Relaxed structures from a DFT study of AlH3 adsorbed on Co(0001)

They can include metastable forms and reference structures, such as a clean host or a free molecule. Learned potentials proposed many of the starting structures, and made any amorphous part.

A slab (AlCo64H3, net moment 102.8 μB), relaxed in rev-vdW-DF2 with the first 32 atoms held:
68
Lattice="9.913 0 0 -4.9565 8.5849 0 0 0 22.5" pbc="T T F"
Co 0 1.431 6
Co 2.478 1.431 6
Co 4.957 1.431 6
Co 7.435 1.431 6
Co -1.239 3.577 6
Co 1.239 3.577 6
Co 3.717 3.577 6
Co 6.196 3.577 6
Co -2.478 5.723 6
Co 0 5.723 6
Co 2.478 5.723 6
Co 4.957 5.723 6
Co -3.717 7.87 6
Co -1.239 7.87 6
Co 1.239 7.87 6
Co 3.717 7.87 6
Co 1.239 0.715 8.001
Co 3.717 0.715 8.001
Co 6.196 0.715 8.001
Co 8.674 0.715 8.001
Co 0 2.862 8.001
Co 2.478 2.862 8.001
Co 4.957 2.862 8.001
Co 7.435 2.862 8.001
Co -1.239 5.008 8.001
Co 1.239 5.008 8.001
Co 3.717 5.008 8.001
Co 6.196 5.008 8.001
Co -2.478 7.154 8.001
Co 0 7.154 8.001
Co 2.478 7.154 8.001
Co 4.957 7.154 8.001
Co 0.005 1.424 10.031
Co 2.479 1.424 10.04
Co 4.959 1.431 10.042
Co 7.439 1.428 10.036
Co -1.234 3.581 10.037
Co 3.723 3.579 10.037
Co 6.2 3.573 10.046
Co -0.01 5.725 10.021
Co 2.492 5.724 10.017
Co 4.961 5.721 10.045
Co -3.712 7.867 10.047
Co -1.236 7.871 10.042
Co 1.243 7.866 10.035
Co 3.72 7.869 10.039
Co 1.24 3.569 10.051
Co -2.475 5.719 10.05
Co 1.242 5.047 11.943
Co 1.231 0.712 12.009
Co 3.713 0.706 11.996
Co 6.205 0.709 11.967
Co 8.663 0.705 11.995
Co -0.011 2.841 12.025
Co 2.505 2.864 12.018
Co 4.965 2.865 12.003
Co 7.437 2.865 11.975
Co -1.213 4.997 12.002
Co 3.699 5.013 11.993
Co 6.199 5.004 11.984
Co 0.005 7.149 11.977
Co 4.957 7.143 11.979
Co -2.473 7.154 11.981
Co 2.478 7.15 11.973
H -0.071 1.493 13.022
H 3.69 2.16 12.999
Al 1.209 3.741 13.904
H 1.236 3.683 15.491

A slab (AlCo64H3, net moment 103.3 μB), relaxed in rev-vdW-DF2 with the first 32 atoms held:
68
Lattice="9.913 0 0 -4.9565 8.5849 0 0 0 22.5" pbc="T T F"
Co 0 1.431 6
Co 2.478 1.431 6
Co 4.957 1.431 6
Co 7.435 1.431 6
Co -1.239 3.577 6
Co 1.239 3.577 6
Co 3.717 3.577 6
Co 6.196 3.577 6
Co -2.478 5.723 6
Co 0 5.723 6
Co 2.478 5.723 6
Co 4.957 5.723 6
Co -3.717 7.87 6
Co -1.239 7.87 6
Co 1.239 7.87 6
Co 3.717 7.87 6
Co 1.239 0.715 8.001
Co 3.717 0.715 8.001
Co 6.196 0.715 8.001
Co 8.674 0.715 8.001
Co 0 2.862 8.001
Co 2.478 2.862 8.001
Co 4.957 2.862 8.001
Co 7.435 2.862 8.001
Co -1.239 5.008 8.001
Co 1.239 5.008 8.001
Co 3.717 5.008 8.001
Co 6.196 5.008 8.001
Co -2.478 7.154 8.001
Co 0 7.154 8.001
Co 2.478 7.154 8.001
Co 4.957 7.154 8.001
Co 0.006 1.426 10.037
Co 2.485 1.427 10.039
Co 4.962 1.426 10.035
Co 7.44 1.428 10.037
Co -1.229 3.578 10.034
Co 1.242 3.576 10.032
Co 3.723 3.574 10.035
Co 6.203 3.575 10.035
Co -2.467 5.721 10.036
Co 2.48 5.721 10.032
Co 4.963 5.719 10.039
Co -3.712 7.867 10.039
Co -1.231 7.861 10.035
Co 1.243 7.861 10.033
Co 3.725 7.867 10.037
Co 0.005 5.72 10.097
Co 1.242 0.713 11.979
Co 3.711 0.732 11.976
Co 6.21 0.73 11.974
Co 8.678 0.713 11.976
Co 0.004 2.843 11.96
Co 2.493 2.841 11.976
Co 7.429 2.842 11.974
Co 4.961 2.859 11.972
Co -1.327 4.952 12.036
Co 1.334 4.953 12.031
Co 3.742 5.005 11.976
Co 6.178 5.005 11.976
Co -2.488 7.16 11.961
Co 2.496 7.16 11.96
Co 4.96 7.153 11.979
Co 0.004 7.258 12.036
H -1.519 4.834 13.665
H 1.532 4.838 13.663
H 0.01 7.484 13.665
Al 0.006 5.72 13.793

A slab (AlCo64H3, net moment 102.8 μB), relaxed in rev-vdW-DF2 with the first 32 atoms held:
68
Lattice="9.913 0 0 -4.9565 8.5849 0 0 0 22.5" pbc="T T F"
Co 0 1.431 6
Co 2.478 1.431 6
Co 4.957 1.431 6
Co 7.435 1.431 6
Co -1.239 3.577 6
Co 1.239 3.577 6
Co 3.717 3.577 6
Co 6.196 3.577 6
Co -2.478 5.723 6
Co 0 5.723 6
Co 2.478 5.723 6
Co 4.957 5.723 6
Co -3.717 7.87 6
Co -1.239 7.87 6
Co 1.239 7.87 6
Co 3.717 7.87 6
Co 1.239 0.715 8.001
Co 3.717 0.715 8.001
Co 6.196 0.715 8.001
Co 8.674 0.715 8.001
Co 0 2.862 8.001
Co 2.478 2.862 8.001
Co 4.957 2.862 8.001
Co 7.435 2.862 8.001
Co -1.239 5.008 8.001
Co 1.239 5.008 8.001
Co 3.717 5.008 8.001
Co 6.196 5.008 8.001
Co -2.478 7.154 8.001
Co 0 7.154 8.001
Co 2.478 7.154 8.001
Co 4.957 7.154 8.001
Co 0.005 1.429 10.039
Co 2.482 1.427 10.037
Co 4.957 1.43 10.039
Co 7.438 1.417 10.021
Co -1.234 3.582 10.03
Co 1.243 3.571 10.04
Co 3.721 3.572 10.041
Co 6.196 3.581 10.032
Co 0.004 5.723 10.034
Co 2.482 5.72 10.034
Co 4.959 5.724 10.033
Co 1.241 7.868 10.04
Co 3.721 7.868 10.042
Co -2.475 5.72 10.052
Co -3.711 7.866 10.052
Co -1.24 7.865 10.052
Co 7.437 2.83 11.944
Co 1.24 0.726 11.977
Co 3.719 0.726 11.976
Co 6.196 0.722 11.979
Co 8.673 0.721 11.979
Co -0.016 2.869 11.999
Co 2.48 2.86 11.975
Co 4.975 2.869 12.001
Co -1.203 4.999 12.016
Co 1.247 5 11.975
Co 3.712 5.001 11.976
Co 6.16 5 12.016
Co -2.477 7.16 12.047
Co 0.014 7.16 11.994
Co 2.479 7.152 11.975
Co 4.945 7.159 11.994
H -1.145 6.37 13
H 6.11 6.375 13.002
Al 7.431 4.129 13.907
H 7.428 4.248 15.491

A slab (AlCo64H3, net moment 103.4 μB), relaxed in rev-vdW-DF2 with the first 32 atoms held:
68
Lattice="9.913 0 0 -4.9565 8.5849 0 0 0 22.5" pbc="T T F"
Co 0 1.431 6
Co 2.478 1.431 6
Co 4.957 1.431 6
Co 7.435 1.431 6
Co -1.239 3.577 6
Co 1.239 3.577 6
Co 3.717 3.577 6
Co 6.196 3.577 6
Co -2.478 5.723 6
Co 0 5.723 6
Co 2.478 5.723 6
Co 4.957 5.723 6
Co -3.717 7.87 6
Co -1.239 7.87 6
Co 1.239 7.87 6
Co 3.717 7.87 6
Co 1.239 0.715 8.001
Co 3.717 0.715 8.001
Co 6.196 0.715 8.001
Co 8.674 0.715 8.001
Co 0 2.862 8.001
Co 2.478 2.862 8.001
Co 4.957 2.862 8.001
Co 7.435 2.862 8.001
Co -1.239 5.008 8.001
Co 1.239 5.008 8.001
Co 3.717 5.008 8.001
Co 6.196 5.008 8.001
Co -2.478 7.154 8.001
Co 0 7.154 8.001
Co 2.478 7.154 8.001
Co 4.957 7.154 8.001
Co 0.006 1.428 10.035
Co 2.487 1.428 10.036
Co -1.233 3.573 10.026
Co 1.246 3.574 10.039
Co 3.724 3.573 10.028
Co -2.473 5.718 10.035
Co 0.007 5.719 10.038
Co 2.485 5.719 10.04
Co 4.963 5.718 10.037
Co -3.71 7.866 10.034
Co -1.232 7.868 10.035
Co 1.246 7.866 10.025
Co 3.723 7.866 10.035
Co 4.976 1.434 10.061
Co 7.429 1.434 10.061
Co 6.203 3.559 10.062
Co 6.199 0.621 12.025
Co 1.244 0.71 11.974
Co 3.704 0.703 11.971
Co 8.697 0.702 11.969
Co 0.024 2.857 11.974
Co 2.464 2.857 11.975
Co 4.882 2.905 12.024
Co 7.518 2.906 12.027
Co -1.227 5.022 11.971
Co 1.244 5.005 11.977
Co 3.714 5.023 11.975
Co 6.2 5.026 11.971
Co -0.006 7.137 11.971
Co 2.494 7.136 11.974
Co -2.475 7.153 11.973
Co 4.964 7.153 11.974
H 6.2 0.384 13.655
H 4.682 3.018 13.657
H 7.72 3.019 13.66
Al 6.201 2.14 13.813
